Relaxed structures from a DFT study of these cases:
- a Ga vacancy with added 3 H near the interface of amorphous Al2O3 on amorphous InGaZnO4
- a Ga vacancy near the interface of amorphous Al2O3 on amorphous InGaZnO4

They can include metastable forms and reference structures, such as a clean host or a free molecule. Learned potentials proposed many of the starting structures, and made any amorphous part.

A periodic cell (Al52Ga19H3In20O158Zn20), relaxed in r2SCAN:
272
Lattice="11 0 0 0 11 0 0 0 25.6374" pbc="T T T"
O 7.576 9.482 0.215
O 0.273 9.915 0.239
Ga 8.295 3.755 0.316
In 2.57 3.944 0.501
Zn 6.939 0.251 0.667
Zn 3.542 0.539 0.668
O 5.708 7.195 0.668
In 9.41 9.084 1.049
Ga 5.691 5.304 1.072
O 8.968 5.327 1.106
In 3.572 7.513 1.076
O 1.384 7.721 1.131
O 5.847 3.222 1.169
In 10.95 6.139 1.173
O 3.837 5.388 1.307
O 3.08 2.193 1.645
O 9.078 2.658 1.607
Zn 10.983 2.885 1.641
O 3.344 9.814 1.591
O 0.404 0.962 1.74
Zn 1.466 9.646 1.838
O 0.931 4.46 2.185
O 5.833 0.278 2.346
O 9.657 7.542 2.529
O 8.807 10.591 2.465
Ga 5.806 2.11 2.567
O 6.39 5.542 2.859
Zn 8.451 5.812 2.967
Ga 10.38 0.289 3.097
O 4.293 7.694 3.084
Ga 2.851 2.01 3.443
Zn 8.865 2.867 3.511
O 0.419 9.724 3.507
In 4.271 9.872 3.487
O 1.061 6.701 3.701
O 7.167 2.084 3.82
O 4.605 2.668 3.888
Zn 4.997 4.679 3.978
Ga 1.336 4.861 3.982
Ga 10.752 7.973 3.963
In 7.384 10.907 4.118
O 2.903 0.347 4.171
O 9.381 4.537 4.257
Zn 2.879 7.103 4.272
In 6.031 7.308 4.276
O 1.641 2.997 4.366
O 10.117 1.456 4.497
O 6.03 9.376 4.453
O 3.212 5.175 4.564
O 7.943 6.873 4.948
O 2.962 8.819 5.126
Zn 1.602 10.171 5.074
Ga 5.75 2.413 5.493
O 6.194 4.224 5.526
O 8.783 10.05 5.457
Zn 0.151 2.93 5.669
O 10.665 8.108 5.762
O 6.628 0.885 5.941
O 0.865 4.902 5.919
In 8.307 4.986 5.96
O 5.075 6.807 6.114
In 2.816 4.04 6.385
In 9.784 0.515 6.491
In 8.672 8.212 6.537
O 4.179 2.325 6.578
Zn 0.3 6.539 6.761
O 0.825 10.717 6.772
In 3.896 8.291 6.921
O 9.772 2.6 7.049
Zn 2.79 0.915 7.104
O 1.535 2.502 7.179
O 4.156 10.392 7.312
Zn 5.675 5.367 7.359
O 9.397 6.313 7.379
O 1.746 7.687 7.635
O 7.061 8.787 7.734
In 6.383 10.81 7.661
O 7.476 4.42 7.781
O 4.021 4.498 8.034
Ga 0.835 9.294 7.986
O 8.47 0.401 8.162
In 8.124 2.553 8.502
Ga 4.448 2.704 8.539
O 6.119 1.892 8.637
In 0.268 3.039 8.783
O 10.165 9.074 8.765
O 4.24 8.289 9.001
O 3.371 1.174 9.114
Zn 8.513 5.576 9.054
Ga 3.93 10.184 9.244
O 6.025 6.045 9.259
O 2.018 9.764 9.4
O 10.987 1.152 9.632
O 9.471 3.854 9.628
Zn 2.342 7.568 9.579
In 6.381 8.102 9.587
O 5.757 10.392 9.744
O 1.678 3.92 10.017
In 9.409 10.907 10.014
Zn 1.712 0.539 10.104
Ga 4.78 5.254 10.345
O 8.414 7.074 10.329
Ga 10.058 7.942 10.324
O 4.583 3.39 10.382
O 0.57 6.949 10.412
Zn 6.144 1.257 10.525
O 8.123 1.526 10.593
O 3.287 6.378 10.76
Ga 2.918 3.035 11.143
O 9.878 9.442 11.458
In 9.131 3.01 11.63
In 1.29 5.366 11.59
O 2.25 1.431 11.696
O 6.122 8.278 11.684
O 3.633 9.347 11.787
Ga 4.403 7.451 11.976
O 5.423 5.8 12.068
Zn 7.374 6.422 12.129
O 5.399 0.963 12.227
O 10.972 3.477 12.337
Zn 5.455 10.041 12.296
O 7.972 4.532 12.358
O 2.783 4.192 12.55
O 10.201 0.807 12.83
Ga 0.916 1.556 12.916
Ga 10.655 9.93 13.146
Ga 2.536 9.119 13.26
O 0.755 8.382 13.367
Zn 4.322 4.81 13.47
O 3.401 7.38 13.495
H 9.152 7.57 13.458
O 0.53 5.691 13.551
Ga 5.977 1.802 13.707
O 8.441 6.997 13.759
O 1.421 10.771 13.756
O 7.865 2.18 13.859
O 5.747 3.59 13.879
Al 7.529 3.995 13.983
H 7.353 9.928 14.029
Al 0.081 4.08 14.101
O 6.464 10.295 14.145
O 0.931 2.547 14.39
Al 0.692 7.082 14.582
O 9.521 9.895 14.63
O 9.412 4.238 14.811
In 9.297 1.027 14.894
O 7.213 5.318 15.149
O 3.163 9.318 15.063
H 7.891 8.274 15.225
O 4.045 5.608 15.306
Al 3.717 7.525 15.328
O 5.306 1.391 15.432
Al 8.88 6.009 15.384
O 5.571 7.513 15.484
Al 1.918 10.47 15.524
O 10.241 7.237 15.599
O 1.995 6.817 15.683
Al 6.199 10.92 15.82
O 3.022 3.38 15.88
O 0.652 4.323 16.047
Al 5.683 5.745 15.962
Al 1.377 2.549 16.113
Al 2.438 5.074 16.078
O 8.053 8.405 16.183
Al 9.864 8.92 16.155
O 7.841 0.332 16.317
O 2.152 0.983 16.296
O 0.522 9.65 16.304
O 10.456 1.975 16.416
Al 4.569 2.754 16.424
Al 9.766 3.656 16.698
O 5.633 4.104 16.871
Al 6.42 8.142 16.941
O 5.488 9.743 16.862
O 8.932 5.24 17.114
O 8.042 2.904 17.198
O 3.842 7.688 17.36
Al 7.255 4.478 17.544
O 6.578 6.345 17.5
Al 7.872 1.269 17.813
O 2.719 10.208 17.763
O 4.237 1.905 17.932
O 2.466 5.24 17.856
Al 4.144 9.311 17.887
Al 0.994 9.622 18.025
Al 2.601 1.054 18.144
O 1.486 2.588 18.066
Al 2.651 6.896 18.378
O 10.084 9.123 18.366
O 10.293 3.553 18.503
O 6.462 0.593 18.642
O 1.299 7.996 18.576
Al 10.857 1.838 18.715
Al 1.128 4.333 18.659
O 6.775 8.521 18.695
O 0.796 0.212 18.822
O 9.294 0.896 18.783
O 0.099 5.774 18.913
Al 9.42 5.083 19.223
Al 7.199 6.806 19.167
O 7.5 4.746 19.324
Al 10.654 7.463 19.263
O 8.93 6.874 19.394
Al 5.08 1.539 19.476
Al 9.464 10.327 19.589
O 4.554 9.352 19.652
Al 6.376 9.986 19.763
O 3.275 0.914 19.923
O 3.416 6.757 19.971
O 1.866 4.247 20.351
O 5.937 6.396 20.365
O 0.433 1.923 20.47
O 5.971 2.817 20.456
O 7.989 10.203 20.483
Al 0.98 0.194 20.702
Al 6.167 4.632 20.768
Al 4.834 7.771 20.753
O 2.071 9.755 20.848
O 5.544 0.366 20.868
O 9.772 4.712 20.945
O 0.099 7.502 20.993
O 10.446 10.339 21.026
Al 3.751 10.489 20.95
Al 2.938 5.478 21.078
Al 1.293 3.007 21.493
O 6.205 8.785 21.453
O 4.365 4.58 21.647
Al 6.587 1.668 21.814
Al 0.039 5.802 21.802
Al 1.661 8.175 21.769
O 3.61 8.239 22.024
Al 7.591 9.629 22.111
O 8.258 2.346 22.247
O 1.802 6.285 22.166
O 7.186 4.859 22.299
Al 8.871 4.201 22.39
O 0.987 0.459 22.517
O 2.681 2.458 22.514
O 0.426 3.979 22.647
Al 10.598 10.234 22.839
O 3.86 10.934 22.763
Al 4.136 3.373 22.922
O 6.977 0.106 22.992
O 9.055 9.085 22.971
O 5.604 2.401 23.129
O 9.776 5.949 23.087
Al 2.454 0.848 23.302
O 0.759 8.861 23.271
O 5.022 6.438 23.63
Al 4.142 7.908 23.646
Al 6.579 5.76 23.708
Al 5.345 10.829 23.739
Al 9.273 7.473 23.757
Al 8.701 1.727 23.867
O 9.993 0.531 24.173
O 9.306 3.547 24.209
O 7.577 7.17 24.192
Al 0.093 3.939 24.339
O 5.356 9.126 24.256
O 4.055 3.476 24.691
O 2.822 8.053 24.771
O 2.135 0.533 24.963
Al 5.709 2.643 25.02
Al 1.037 8.398 25.009
O 6.696 4.611 25.099
O 5.193 0.809 25.228
O 7.499 1.95 25.177
O 0.991 5.15 25.223
O 10.261 7.667 25.224
Al 6.556 8.223 25.201
O 0.574 2.575 25.347
Al 0.43 0.743 25.499

A periodic cell (Al52Ga19H3In20O158Zn20), relaxed in r2SCAN:
272
Lattice="11 0 0 0 11 0 0 0 25.6374" pbc="T T T"
O 7.594 9.486 0.239
O 0.28 9.9 0.237
Ga 8.285 3.734 0.304
In 2.58 3.933 0.509
Zn 6.879 0.238 0.634
O 5.702 7.173 0.625
Zn 3.611 0.508 0.686
O 8.974 5.319 1.041
Ga 5.696 5.291 1.084
In 3.582 7.513 1.097
O 1.393 7.699 1.125
In 9.422 9.085 1.102
O 5.881 3.227 1.173
In 10.961 6.119 1.162
O 3.841 5.383 1.323
O 3.087 2.185 1.62
O 9.057 2.643 1.591
Zn 10.963 2.853 1.647
O 3.354 9.754 1.567
O 0.412 0.937 1.733
Zn 1.486 9.634 1.835
O 5.625 0.312 2.156
O 0.913 4.429 2.182
O 9.687 7.496 2.529
Ga 5.796 2.08 2.558
O 8.843 10.502 2.616
O 6.409 5.567 2.861
Zn 8.449 5.783 2.895
Ga 10.424 0.285 3.13
O 4.375 7.716 3.099
Ga 2.88 1.99 3.419
In 4.38 9.903 3.43
Zn 8.827 2.826 3.504
O 0.454 9.694 3.503
O 1.125 6.678 3.688
O 7.139 1.962 3.824
O 4.617 2.67 3.882
Zn 5.01 4.699 3.99
Ga 1.333 4.823 3.972
Ga 10.802 7.928 3.954
O 2.952 0.315 4.116
O 9.288 4.538 4.199
Zn 2.945 7.094 4.286
In 6.113 7.381 4.291
O 10.061 1.496 4.431
O 1.669 2.947 4.365
O 6.171 9.471 4.396
In 7.635 10.947 4.423
O 3.208 5.154 4.559
O 7.99 6.958 5.014
Zn 1.668 10.132 5.019
O 3.05 8.807 5.144
Ga 5.741 2.377 5.502
O 6.186 4.19 5.512
Zn 0.097 2.723 5.631
O 10.746 8.072 5.749
O 8.944 10.162 5.846
O 0.792 4.794 5.859
In 8.269 5.024 5.912
O 6.725 0.966 6.119
O 5.123 6.78 6.083
In 2.76 3.946 6.315
O 4.141 2.255 6.545
Zn 0.332 6.451 6.69
In 8.775 8.222 6.668
O 1.009 10.655 6.78
In 3.988 8.264 6.931
Zn 2.784 0.83 7.074
O 9.741 2.474 7.134
In 9.956 0.347 7.209
O 1.483 2.443 7.16
Zn 5.623 5.308 7.341
O 9.445 6.255 7.343
O 4.228 10.354 7.361
O 1.845 7.526 7.587
O 7.454 4.431 7.742
O 7.013 8.779 7.74
Ga 0.941 9.126 7.85
In 6.391 10.822 7.804
O 3.942 4.45 7.98
In 8.034 2.566 8.503
Ga 4.333 2.679 8.52
O 10.202 8.946 8.458
O 8.357 0.369 8.598
O 6.023 1.933 8.673
In 0.235 3.065 8.741
Zn 8.508 5.581 8.968
O 4.225 8.255 9.033
O 3.283 1.14 9.077
O 5.928 5.986 9.247
O 10.87 1.02 9.342
Ga 3.885 10.146 9.274
O 1.984 9.681 9.358
O 9.454 3.91 9.575
Zn 2.293 7.501 9.562
In 6.335 8.048 9.557
O 5.645 10.449 9.896
Zn 1.6 0.488 9.961
O 1.587 3.959 10.013
Ga 9.992 7.998 10.091
O 8.354 7.112 10.165
O 4.446 3.362 10.4
Ga 4.692 5.228 10.354
O 0.484 6.994 10.415
In 9.324 0.308 10.593
Zn 5.968 1.414 10.568
O 7.926 1.879 10.723
O 3.192 6.344 10.784
Ga 2.758 3.043 11.165
O 9.763 9.414 11.317
O 2.043 1.416 11.564
In 9.059 3.351 11.599
In 1.167 5.397 11.636
O 6.064 8.262 11.66
O 3.567 9.308 11.796
O 5.364 5.812 12.047
Zn 7.383 6.649 12.03
Ga 4.319 7.454 11.956
Zn 5.387 10.098 12.204
O 5.318 1.043 12.305
O 10.905 3.67 12.298
O 8.059 4.862 12.511
O 10.097 0.852 12.616
O 2.708 4.184 12.595
Ga 0.898 1.228 12.954
Ga 9.943 9.073 13.137
O 8.657 7.693 13.298
Ga 2.442 9.113 13.27
Zn 4.277 4.859 13.434
O 3.314 7.35 13.497
O 0.648 8.347 13.467
Ga 5.941 2.022 13.668
O 7.8 2.24 13.734
O 0.46 5.664 13.674
O 1.646 10.772 13.803
O 5.84 3.815 14.019
Al 0.016 4.005 14.09
Al 7.691 4.114 14.073
O 6.184 10.009 14.201
O 0.796 2.397 14.334
H 5.932 9.086 14.422
In 9.309 1.126 14.738
Al 0.622 7.045 14.677
O 9.596 9.988 14.743
O 9.383 3.827 14.871
Al 8.485 7.06 14.884
O 7.422 5.669 15.026
O 3.191 9.25 15.103
O 4.06 5.648 15.338
Al 3.671 7.504 15.325
O 5.282 1.47 15.356
O 5.581 7.564 15.421
H 7.863 9.245 15.399
Al 2.016 10.473 15.524
O 10.109 7.319 15.662
Al 6.094 10.959 15.728
O 3.026 3.383 15.798
Al 5.77 5.77 15.841
O 1.95 6.794 15.755
O 0.647 4.24 16.027
O 7.989 8.507 16.041
Al 1.383 2.491 16.055
Al 2.428 5.051 16.069
O 7.763 0.393 16.177
O 2.265 0.989 16.29
Al 9.983 9.06 16.303
O 0.655 9.644 16.341
Al 4.596 2.819 16.363
O 10.508 1.856 16.498
Al 9.807 3.549 16.671
O 5.738 4.154 16.741
H 9.382 5.979 16.945
Al 6.373 8.16 16.947
O 5.496 9.775 16.862
O 8.061 2.915 17.243
O 9.018 5.14 17.261
O 6.672 6.369 17.434
O 3.904 7.68 17.378
Al 7.255 4.468 17.603
Al 7.873 1.234 17.74
O 2.492 5.202 17.848
O 2.79 10.253 17.811
O 4.327 2.009 17.902
Al 4.179 9.312 17.91
O 1.54 2.558 18.048
Al 2.712 1.116 18.115
Al 1.114 9.625 18.051
O 10.069 9.104 18.271
Al 2.69 6.863 18.37
O 10.34 3.502 18.516
O 6.484 0.574 18.616
Al 10.879 1.776 18.637
O 1.333 7.98 18.572
O 9.283 0.852 18.726
Al 1.154 4.282 18.661
O 6.79 8.518 18.674
O 0.761 0.154 18.843
O 0.12 5.744 18.866
Al 7.227 6.813 19.167
O 7.507 4.765 19.344
Al 9.464 5.025 19.263
O 8.969 6.853 19.349
Al 10.7 7.425 19.26
Al 5.144 1.558 19.454
Al 9.495 10.314 19.561
O 4.584 9.345 19.665
Al 6.4 9.989 19.766
O 3.366 0.941 19.864
O 3.428 6.745 19.973
O 5.946 6.402 20.341
O 0.457 1.903 20.44
O 6.016 2.829 20.435
O 1.872 4.239 20.354
O 8.023 10.162 20.458
Al 0.96 0.178 20.708
Al 6.165 4.639 20.793
Al 4.848 7.769 20.776
O 2.097 9.771 20.823
O 5.592 0.376 20.853
Al 3.775 10.518 20.922
O 9.801 4.704 20.967
O 0.138 7.476 20.978
O 10.451 10.297 21.022
Al 2.946 5.469 21.083
O 6.229 8.78 21.448
Al 1.296 2.985 21.487
O 4.378 4.564 21.625
Al 6.616 1.679 21.806
Al 0.072 5.787 21.843
Al 1.691 8.178 21.775
O 3.615 8.24 22.027
Al 7.62 9.621 22.102
O 8.283 2.345 22.237
O 1.828 6.278 22.18
O 7.206 4.871 22.294
Al 8.882 4.196 22.41
O 0.994 0.447 22.513
O 2.693 2.438 22.498
O 0.454 3.972 22.652
O 3.875 10.934 22.724
Al 4.141 3.367 22.915
Al 10.605 10.217 22.851
O 7.004 0.103 22.971
O 9.07 9.068 22.971
O 5.626 2.428 23.098
O 9.789 5.95 23.093
Al 2.467 0.831 23.304
O 0.775 8.849 23.265
O 5.034 6.434 23.557
Al 6.585 5.763 23.71
Al 4.153 7.9 23.652
Al 5.361 10.82 23.699
Al 9.28 7.465 23.78
Al 8.716 1.712 23.86
O 10.004 0.512 24.16
O 9.321 3.534 24.194
O 7.583 7.17 24.196
O 5.375 9.125 24.244
Al 0.109 3.911 24.346
O 4.063 3.485 24.678
O 2.832 8.033 24.767
O 2.166 0.509 24.965
Al 5.722 2.659 25.001
Al 1.048 8.384 25.016
O 5.188 0.829 25.146
O 6.689 4.596 25.076
O 7.501 1.944 25.152
O 1.008 5.128 25.217
O 10.268 7.666 25.235
Al 6.574 8.232 25.209
O 0.579 2.547 25.344
Al 0.46 0.721 25.506

A periodic cell (Al52Ga19H3In20O158Zn20), relaxed in r2SCAN:
272
Lattice="11 0 0 0 11 0 0 0 25.6374" pbc="T T T"
O 7.595 9.476 0.207
O 0.293 9.902 0.235
Ga 8.306 3.744 0.325
In 2.58 3.928 0.497
O 5.708 7.17 0.64
Zn 6.974 0.242 0.708
Zn 3.571 0.517 0.678
Ga 5.696 5.283 1.081
O 8.974 5.319 1.099
In 3.581 7.497 1.082
O 1.398 7.709 1.13
In 9.426 9.083 1.052
O 5.851 3.207 1.175
In 10.96 6.131 1.188
O 3.842 5.37 1.303
O 3.079 2.178 1.629
O 9.092 2.642 1.6
Zn 10.992 2.862 1.646
O 3.352 9.783 1.575
O 0.407 0.942 1.742
Zn 1.477 9.638 1.848
O 0.935 4.437 2.168
O 5.805 0.264 2.333
O 8.784 10.598 2.444
O 9.638 7.533 2.515
Ga 5.793 2.094 2.576
O 6.382 5.531 2.859
Zn 8.432 5.815 2.959
Ga 10.358 0.285 3.094
O 4.295 7.673 3.084
Ga 2.822 1.996 3.425
Zn 8.846 2.857 3.503
O 0.385 9.707 3.48
In 4.266 9.855 3.481
O 1.035 6.686 3.656
O 7.167 2.053 3.801
O 4.574 2.65 3.879
Zn 4.965 4.673 3.96
Ga 1.316 4.845 3.959
Ga 10.729 7.956 3.953
O 2.871 0.319 4.108
In 7.371 10.906 4.136
O 9.34 4.532 4.245
Zn 2.857 7.086 4.254
In 6.013 7.305 4.309
O 1.613 2.974 4.359
O 6.019 9.372 4.45
O 10.096 1.45 4.49
O 3.177 5.158 4.538
O 7.923 6.88 4.956
Zn 1.583 10.163 5.031
O 2.932 8.802 5.099
Ga 5.639 2.399 5.52
O 6.125 4.196 5.511
O 8.773 10.061 5.469
Zn 0.071 2.947 5.644
O 10.65 8.097 5.742
O 6.528 0.874 5.92
O 0.811 4.89 5.866
In 8.234 4.978 5.934
O 5.003 6.786 6.107
In 2.742 4.01 6.353
In 9.763 0.525 6.517
O 4.064 2.289 6.576
In 8.673 8.232 6.59
Zn 0.252 6.509 6.73
O 0.82 10.721 6.727
In 3.823 8.264 6.923
O 9.66 2.616 7.011
Zn 2.663 0.898 7.114
O 1.425 2.518 7.174
O 9.363 6.268 7.341
O 4.054 10.369 7.303
Zn 5.566 5.354 7.374
O 1.71 7.639 7.601
In 6.271 10.789 7.63
O 6.959 8.765 7.686
O 7.365 4.432 7.752
Ga 0.79 9.254 7.893
O 3.905 4.474 8.015
O 8.351 0.398 8.122
In 8 2.554 8.448
O 10.065 8.97 8.502
O 5.993 1.903 8.624
Ga 4.308 2.694 8.574
In 0.178 3.045 8.783
Zn 8.419 5.558 8.982
O 4.126 8.283 9.014
O 3.242 1.139 9.118
Ga 3.827 10.179 9.239
O 5.856 6.032 9.262
O 10.879 1.083 9.43
O 1.899 9.716 9.375
In 6.252 8.102 9.549
O 9.369 3.871 9.571
Zn 2.222 7.536 9.579
O 5.67 10.384 9.701
In 9.259 10.971 9.973
Zn 1.557 0.493 10.072
O 1.564 3.864 10.081
Ga 9.944 7.879 10.074
O 8.276 7.087 10.158
O 4.396 3.391 10.401
Ga 4.627 5.25 10.372
O 0.435 6.887 10.367
Zn 6.035 1.234 10.51
O 8.024 1.604 10.542
O 3.141 6.376 10.803
Ga 2.77 2.961 11.247
O 9.754 9.386 11.158
In 8.958 3.168 11.575
In 1.137 5.314 11.628
O 2.03 1.343 11.695
O 6.036 8.262 11.665
O 3.591 9.357 11.881
Zn 7.351 6.651 12.008
Ga 4.298 7.463 11.991
O 5.322 5.799 12.072
O 5.188 1.109 12.166
O 10.8 3.518 12.325
O 8.081 4.852 12.427
Zn 5.391 10.094 12.477
O 2.69 4.154 12.635
O 10.169 0.346 12.952
Ga 9.973 9.332 13.013
Ga 0.902 1.101 13.089
O 8.699 7.924 13.294
Zn 4.339 4.714 13.438
Ga 2.461 9.127 13.352
O 7.894 2.242 13.482
O 3.268 7.354 13.508
O 0.608 8.415 13.458
Ga 6.032 1.764 13.639
O 0.358 5.634 13.624
O 5.894 3.664 13.992
Al 7.668 4.107 13.986
O 6.456 10.63 14.012
O 1.681 10.729 14.037
Al 10.963 3.956 14.081
O 0.759 2.361 14.377
Al 0.609 7.038 14.604
In 9.25 1.239 14.788
Al 8.504 7.142 14.81
O 9.334 3.708 14.905
O 7.467 5.705 14.927
H 10.808 10.252 14.932
O 3.326 9.23 15.148
O 9.866 10.02 15.056
O 4.094 5.62 15.315
Al 3.728 7.471 15.307
O 5.292 1.504 15.427
O 5.62 7.527 15.44
H 7.877 9.315 15.466
O 1.949 6.776 15.688
O 10.121 7.263 15.674
Al 2.194 10.411 15.736
Al 6.151 10.996 15.679
O 3.024 3.387 15.82
Al 5.821 5.769 15.812
O 0.627 4.236 16.019
O 8.058 8.544 16.044
Al 1.391 2.495 16.082
Al 2.433 5.059 16.053
O 7.822 0.429 16.207
O 2.285 1.009 16.362
Al 4.618 2.845 16.373
Al 10.092 8.903 16.504
O 0.792 9.503 16.471
O 10.546 1.855 16.585
Al 9.832 3.545 16.714
O 5.785 4.174 16.724
O 5.579 9.773 16.809
H 9.384 5.953 16.884
Al 6.438 8.154 16.909
O 8.087 2.903 17.306
O 9.042 5.131 17.264
O 6.752 6.368 17.425
O 3.928 7.669 17.395
Al 7.285 4.467 17.61
Al 7.901 1.226 17.786
O 2.487 5.218 17.841
O 2.89 10.255 17.777
Al 4.285 9.298 17.889
O 4.357 2.077 17.953
O 1.567 2.584 18.089
Al 2.755 1.166 18.151
Al 1.254 9.602 18.171
Al 2.743 6.851 18.404
O 10.095 9.044 18.367
O 6.504 0.556 18.645
Al 10.904 1.77 18.625
O 10.36 3.506 18.555
Al 1.171 4.292 18.684
O 1.389 7.955 18.684
O 6.805 8.518 18.666
O 9.318 0.819 18.759
O 0.832 0.154 18.857
O 0.134 5.744 18.908
Al 7.249 6.81 19.165
Al 9.479 5.017 19.289
Al 10.72 7.409 19.33
O 7.526 4.752 19.357
O 8.983 6.84 19.395
Al 5.175 1.558 19.475
Al 9.506 10.292 19.602
O 4.612 9.337 19.668
Al 6.423 9.979 19.784
O 3.403 0.929 19.882
O 3.482 6.712 20
O 1.897 4.241 20.376
O 5.982 6.395 20.352
O 0.472 1.897 20.453
O 6.047 2.814 20.472
O 8.037 10.15 20.495
Al 0.979 0.184 20.724
Al 6.198 4.631 20.799
Al 4.875 7.756 20.783
O 2.117 9.77 20.822
O 5.615 0.361 20.88
Al 3.808 10.505 20.941
O 9.816 4.69 20.995
O 0.138 7.465 21.044
O 10.48 10.284 21.04
Al 2.979 5.455 21.113
Al 1.313 2.982 21.494
O 6.246 8.765 21.467
O 4.411 4.546 21.649
Al 6.634 1.657 21.831
Al 1.709 8.171 21.794
Al 0.097 5.766 21.876
O 3.633 8.248 22.027
Al 7.627 9.607 22.135
O 1.858 6.275 22.201
O 8.295 2.333 22.264
O 7.217 4.855 22.316
Al 8.891 4.184 22.43
O 1.006 0.442 22.527
O 2.712 2.426 22.497
O 0.486 3.969 22.67
O 3.896 10.93 22.753
Al 4.164 3.338 22.923
Al 10.623 10.21 22.865
O 7.022 0.09 23.009
O 9.089 9.058 22.988
O 5.635 2.377 23.135
O 9.807 5.923 23.126
Al 2.481 0.827 23.307
O 0.802 8.855 23.278
O 5.043 6.432 23.572
Al 6.592 5.751 23.723
Al 4.164 7.9 23.652
Al 5.378 10.823 23.747
Al 9.29 7.448 23.782
Al 8.722 1.703 23.886
O 10.016 0.51 24.179
O 9.332 3.527 24.217
O 7.592 7.158 24.2
O 5.378 9.117 24.252
Al 0.115 3.923 24.357
O 4.072 3.458 24.684
O 2.842 8.03 24.769
O 2.162 0.511 24.964
Al 5.726 2.626 25.032
Al 1.061 8.383 25.022
O 6.704 4.593 25.1
O 5.213 0.798 25.23
O 7.517 1.938 25.187
O 1.004 5.144 25.228
O 10.284 7.659 25.232
Al 6.573 8.218 25.209
O 0.602 2.556 25.348
Al 0.459 0.726 25.509
